Relaxed structures: Pnma Sr3GeO(010) on C2/c Nb2O5(111)

1 cell of Sr3GeO(010) on 1 of Nb2O5(111), with [100] along [1-10]; the film is strained by +4.3% and −4.8% in the plane and +0.1% along its normal. The learned potential PET-MAD placed the film on the substrate, for up to three pairs of terminations. DFT then relaxed up to 6 Å on each side of the interface, with the rest of the substrate held and the rest of the film rigid, and the same atoms of each slab alone.

The interface (10 Ge, 24 Nb, 70 O and 30 Sr atoms), relaxed in r2SCAN+rVV10:
134
Lattice="6.8332 0 0 -0.3883 7.3682 0 0 0 60.48" pbc="T T F"
O -0.254 6.371 7.485
O 2.692 7.025 7.627
O 6.514 2.395 7.928
O 1.671 4.183 8.059
O 4.66 4.442 8.235
Nb -0.199 4.576 8.295
Nb 6.727 0.646 8.475
O 3.405 2.09 8.919
Nb 3.178 3.858 9.22
Nb 3.293 0.105 9.265
O 5.26 0.157 9.431
O 1.313 0.682 9.665
O -0.064 5.028 9.985
O 2.535 5.734 10.17
O 1.753 3.264 10.822
O 4.32 3.903 10.958
O 3.353 1.001 11.448
Nb 1.397 1.613 11.739
O 6.299 1.596 11.686
Nb 1.265 5.206 11.735
O 0.848 6.925 12.046
O 4.806 6.37 12.257
Nb 4.864 0.742 12.621
O -0.214 4.363 12.627
Nb 4.718 4.37 12.656
O 2.693 5.004 12.991
O 1.722 2.103 13.418
O 4.289 2.685 13.546
O 3.504 0.209 14.166
O 6.071 0.791 14.293
O 4.711 5.258 14.721
O 0.795 5.88 15.012
Nb 2.707 5.877 15.021
Nb 2.931 2.139 15.078
O 2.591 3.87 15.446
O 6.547 3.267 15.571
Nb 6.207 4.998 15.939
O 1.51 1.257 16.005
Nb 6.431 1.26 15.996
O 4.427 1.879 16.296
O 3.067 6.347 16.724
O 5.634 6.928 16.851
O 4.849 4.453 17.472
O 0.583 5.034 17.599
O 6.445 2.133 18.026
O 2.529 2.755 18.318
Nb 4.441 2.752 18.327
Nb 4.277 6.382 18.383
O 4.325 0.746 18.751
O 1.448 0.142 18.877
Nb 1.108 1.874 19.245
Nb 0.943 5.504 19.302
O 2.856 5.501 19.311
O 5.773 6.123 19.602
O 4.801 3.222 20.029
O 0.535 3.803 20.157
O 6.583 1.328 20.777
O 2.317 1.909 20.905
O 0.957 6.376 21.332
Nb 5.772 6.969 21.545
Nb 6.009 3.263 21.65
O 3.862 7.055 21.695
O 5.654 4.988 21.989
O 2.77 4.437 22.291
Nb 2.63 2.405 22.587
Nb 2.439 6.199 22.625
O 4.608 2.496 22.896
O 0.705 3.022 22.891
O 6.436 0.12 23.308
O 2.212 0.756 23.491
O 1.044 5.761 24.17
O 3.5 6.063 24.411
O 5.838 4.336 24.587
O 2.719 3.153 24.702
Nb 0.874 4.009 24.861
Nb 0.576 0.271 24.961
Nb 4.66 3.011 25.143
O -0.018 2.072 25.293
O 5.722 6.795 25.992
O 4.362 1.349 26.083
Nb 3.583 6.885 26.064
O 2.061 0.135 26.222
O 4.443 3.802 26.744
O 1.033 4.212 26.672
Sr 2.536 2.429 27.538
O 3.643 6.177 27.754
Sr 6.009 5.312 27.898
Sr 2.888 6.341 30.075
Sr 6.38 1.897 30.406
Ge 3.013 2.23 30.643
Ge 6.299 6.153 30.849
Sr 1.264 4.159 32.594
Sr 4.657 4.162 32.755
O 6.458 2.317 32.916
O 2.871 5.959 33.001
Sr 1.472 0.435 33.172
Sr 4.855 0.437 33.214
Ge 3.01 2.308 35.48
Sr 6.529 2.715 35.478
Sr 2.897 5.547 35.479
Ge 6.211 5.963 35.478
Sr 1.308 0.248 37.743
Sr 4.697 0.64 37.671
O 6.497 2.282 38.001
O 2.885 5.969 37.997
Sr 1.469 3.922 38.326
Sr 4.846 4.317 38.255
Sr 6.466 1.856 40.521
Ge 3.152 2.257 40.521
Ge 6.389 5.976 40.519
Sr 2.873 6.391 40.519
Sr 1.469 3.923 42.715
Sr 4.846 4.319 42.783
O 6.496 2.285 43.04
O 2.886 5.968 43.041
Sr 1.309 0.247 43.296
Sr 4.694 0.644 43.369
Ge 3.01 2.308 45.563
Sr 6.529 2.715 45.561
Sr 2.897 5.547 45.562
Ge 6.211 5.963 45.561
Sr 4.675 0.648 47.742
Sr 1.329 0.255 47.78
O 2.877 6.027 48.018
O 6.522 2.231 48.121
Sr 4.793 4.364 48.408
Sr 1.426 4.026 48.49
Ge 6.475 5.927 50.517
Sr 6.501 1.636 50.584
Ge 3.194 2.492 50.598
Sr 2.796 6.81 50.958
Sr 1.397 4.131 52.646
Sr 4.79 4.419 52.633
O 2.978 5.581 52.921

The strained slab of Pnma Sr3GeO(010) alone (10 Ge, 10 O and 30 Sr atoms), relaxed in r2SCAN+rVV10:
50
Lattice="6.8332 0 0 -0.3883 7.3682 0 0 0 38.4" pbc="T T F"
Sr 5.838 5.971 6.687
Sr 2.992 3.367 6.804
O 3.686 5.477 6.91
Sr 2.974 6.48 8.94
Sr 6.607 2.128 9.216
Ge 3.23 2.316 9.646
Ge 6.473 6.271 9.636
Sr 1.436 4.304 11.459
Sr 4.83 4.318 11.605
O 6.637 2.469 11.764
O 3.031 6.101 11.853
Sr 1.627 0.577 12.015
Sr 5.012 0.599 12.007
Ge 3.177 2.458 14.307
Sr -0.138 2.864 14.305
Sr 3.063 5.696 14.306
Ge 6.378 6.112 14.305
Sr 4.863 0.789 16.498
Sr 1.475 0.397 16.57
O 6.664 2.431 16.828
O 3.052 6.118 16.824
Sr 5.012 4.467 17.082
Sr 1.636 4.071 17.153
Sr 6.633 2.005 19.347
Ge 3.319 2.406 19.348
Ge -0.277 6.125 19.346
Sr 3.039 6.54 19.346
Sr 1.635 4.072 21.541
Sr 5.013 4.468 21.61
O 6.663 2.434 21.867
O 3.053 6.117 21.868
Sr 1.476 0.396 22.123
Sr 4.86 0.793 22.195
Ge 3.177 2.458 24.39
Sr -0.138 2.864 24.388
Sr 3.063 5.696 24.389
Ge 6.378 6.112 24.388
Sr 1.496 0.404 26.607
Sr 4.842 0.797 26.569
O 3.044 6.176 26.845
O 6.688 2.38 26.948
Sr 4.96 4.513 27.235
Sr 1.593 4.175 27.317
Ge -0.191 6.077 29.344
Sr 6.668 1.785 29.411
Ge 3.361 2.641 29.425
Sr 2.963 6.959 29.785
Sr 1.564 4.28 31.473
Sr 4.956 4.568 31.46
O 3.144 5.73 31.748
